Relaxed surfaces of V2Ti2C3Al (P63/mmc)

Miller indices refer to the conventional cell with roughly a = 3.0 Å, c = 23.0 Å. A slab's termination, or an adsorbate's site, needn't be the most stable one. Unless it was free, the lattice is the bulk crystal's, which may come from another functional.

A (0001) slab (2 Al, 6 C, 4 Ti and 4 V atoms), relaxed in r2SCAN with the first 9 atoms held:
16
Lattice="2.9855 0 0 -1.4927 2.5855 0 0 0 35.5195" pbc="T T F"
Ti 0 1.724 11.854
C 0 0 13.086
Ti 1.493 0.862 14.318
C 0 1.724 15.664
V 0 0 16.698
Al 1.493 0.862 18.821
V 0 0 20.945
C 0 1.724 21.979
Ti 1.493 0.862 23.325
Al 0 1.724 7.363
V 0 0 9.467
C 1.493 0.862 10.507
C 0 0 24.56
Ti 0 1.724 25.764
C 1.493 0.862 27.186
V 0 0 28.111

A (10-10) slab (8 Al, 24 C, 16 Ti and 16 V atoms), relaxed in r2SCAN:
64
Lattice="2.9855 0 0 0 22.9428 0 0 0 29.3511" pbc="T T F"
Al 0 17.207 7.706
V 1.493 15.117 8.553
V 1.493 19.298 8.553
C 0 13.949 9.028
C 0 20.465 9.028
Ti 1.493 12.682 9.978
Ti 1.493 21.733 9.978
Al 1.493 17.207 10.182
C 0 0.1 10.698
C 0 11.371 10.698
V 0 15.05 10.855
V 0 19.364 10.855
Ti 1.493 1.219 11.653
Ti 1.493 10.252 11.653
C 1.493 13.968 11.66
C 1.493 20.446 11.66
C 0 2.637 12.51
C 0 8.834 12.51
Ti 0 12.681 12.52
Ti 0 21.733 12.52
Al 0 17.207 12.593
C 1.493 0.03 13.355
V 1.493 3.534 13.422
V 1.493 7.937 13.422
C 1.493 11.442 13.355
V 1.493 15.052 13.361
V 1.493 19.363 13.361
Al 0 5.736 14.249
C 0 14.006 14.231
C 0 20.408 14.231
Ti 0 1.215 14.264
Ti 0 10.256 14.264
C 1.493 2.535 15.12
C 1.493 8.937 15.12
Ti 1.493 12.687 15.087
Al 1.493 17.207 15.102
Ti 1.493 21.727 15.087
V 0 15.005 15.929
V 0 19.409 15.929
V 0 3.58 15.99
V 0 7.891 15.99
C 0 11.501 15.996
C 0 22.913 15.996
Ti 1.493 1.21 16.831
Al 1.493 5.736 16.758
Ti 1.493 10.262 16.831
C 1.493 14.109 16.841
C 1.493 20.306 16.841
C 0 2.497 17.691
C 0 8.975 17.691
Ti 0 12.69 17.698
Ti 0 21.724 17.698
V 1.493 3.579 18.496
V 1.493 7.892 18.496
C 1.493 11.571 18.653
C 1.493 22.843 18.653
Al 0 5.736 19.169
Ti 0 1.21 19.374
Ti 0 10.261 19.374
C 1.493 2.478 20.324
C 1.493 8.994 20.324
V 0 3.645 20.798
V 0 7.826 20.798
Al 1.493 5.736 21.645

A (10-11) slab (8 Al, 24 C, 16 Ti and 16 V atoms), relaxed in r2SCAN with the first 37 atoms held:
64
Lattice="2.9855 0 0 1.4927 23.088 0 0 0 29.4494" pbc="T T F"
C 2.985 10.82 11.608
Ti 1.493 21.091 11.899
V 2.985 14.41 12.013
C 2.985 1.79 12.325
Ti 1.493 9.499 12.327
V 2.985 18.63 12.488
C 1.493 13.286 12.754
C 2.985 22.219 12.893
C 2.985 8.065 13.032
V 1.493 2.721 13.298
Ti 2.985 11.852 13.459
C 1.493 19.561 13.461
V 1.493 6.941 13.773
Ti 2.985 0.259 13.887
Al 2.985 16.327 13.963
C 1.493 10.531 14.178
Al 2.985 4.735 14.392
Ti 2.985 20.802 14.468
V 1.493 14.12 14.582
C 1.493 1.501 14.895
Ti 2.985 9.21 14.896
V 1.493 18.34 15.058
C 2.985 12.996 15.323
C 1.493 21.93 15.462
C 1.493 7.775 15.602
V 2.985 2.431 15.867
Ti 1.493 11.562 16.028
C 2.985 19.271 16.03
V 2.985 6.651 16.342
Al 1.493 16.037 16.533
Ti 2.985 23.058 16.457
C 2.985 10.241 16.747
Al 1.493 4.445 16.961
Ti 1.493 20.512 17.037
V 2.985 13.831 17.151
C 2.985 1.211 17.464
Ti 1.493 8.92 17.465
V 2.985 19.155 7.731
C 1.493 20.225 8.28
Al 2.985 16.782 9.067
Ti 2.985 21.383 9.399
V 1.493 14.657 9.719
V 1.493 18.907 9.966
C 2.985 13.462 10.102
C 1.493 22.584 10.251
C 2.985 19.897 10.91
Ti 1.493 12.146 10.97
Ti 1.493 0.514 11.334
Al 1.493 16.633 11.495
C 1.493 12.805 17.926
C 2.985 21.553 18.115
C 2.985 7.554 18.169
V 1.493 2.15 18.4
Ti 2.985 11.261 18.585
V 1.493 6.403 18.868
Ti 1.493 22.774 18.97
Al 2.985 4.196 19.338
C 1.493 10.045 19.407
Ti 2.985 8.663 19.986
C 1.493 0.831 20.076
V 2.985 1.931 20.692
C 1.493 7.31 20.803
V 2.985 6.099 21.155
Al 1.493 3.92 21.78

A (10-12) slab (10 Al, 30 C, 20 Ti and 20 V atoms), relaxed in r2SCAN:
80
Lattice="2.9855 0 0 0 23.5183 0 0 0 31.4218" pbc="T T F"
V 0 18.681 7.736
C 1.493 19.686 8.391
Al 0 16.201 8.833
V 1.493 14.021 9.232
C 0 12.788 9.46
Ti 0 20.727 9.615
V 1.493 18.217 9.943
Ti 1.493 11.354 10.119
C 0 9.923 10.54
C 1.493 21.842 10.573
C 0 19.104 10.98
Ti 1.493 8.619 11.228
Al 1.493 15.794 11.236
V 0 13.506 11.478
Ti 0 22.751 11.739
C 0 7.05 11.77
C 1.493 12.27 12.031
Ti 1.493 20.188 12.087
V 0 17.707 12.437
V 1.493 5.988 12.483
Ti 0 10.827 12.59
C 1.493 0.423 12.837
Al 0 3.744 12.889
C 1.493 9.422 13.13
C 0 21.245 13.159
C 1.493 18.542 13.489
Al 0 15.232 13.658
Ti 0 8.089 13.784
V 0 1.171 13.891
V 1.493 12.962 13.93
Ti 1.493 22.219 14.289
C 1.493 6.607 14.352
C 0 11.759 14.533
Ti 0 19.649 14.606
V 1.493 17.153 14.947
V 0 5.425 15.017
Ti 1.493 10.29 15.11
Al 1.493 3.132 15.266
C 0 23.376 15.399
C 0 8.917 15.711
C 1.493 20.676 15.711
C 0 17.976 16.023
Al 1.493 14.702 16.156
Ti 1.493 7.543 16.312
V 0 12.409 16.405
V 1.493 0.681 16.475
Ti 0 21.702 16.816
C 0 6.075 16.889
C 1.493 11.227 17.07
Ti 1.493 19.133 17.133
V 1.493 4.872 17.491
V 0 16.662 17.531
Ti 0 9.744 17.638
Al 0 2.602 17.764
C 1.493 22.81 17.932
C 1.493 8.412 18.292
C 0 20.107 18.263
Al 0 14.09 18.533
C 1.493 17.41 18.585
Ti 0 7.007 18.832
V 1.493 11.845 18.939
V 0 0.126 18.985
Ti 1.493 21.164 19.335
C 1.493 5.564 19.391
C 0 10.784 19.651
Ti 0 18.601 19.683
V 0 4.327 19.944
Al 1.493 2.04 20.186
Ti 1.493 9.215 20.194
C 0 22.248 20.441
C 1.493 19.51 20.849
C 0 7.911 20.882
Ti 1.493 6.479 21.303
V 1.493 23.135 21.479
Ti 0 20.624 21.806
C 0 5.046 21.962
V 1.493 3.812 22.19
Al 0 1.633 22.589
C 1.493 21.666 23.031
V 0 22.671 23.686
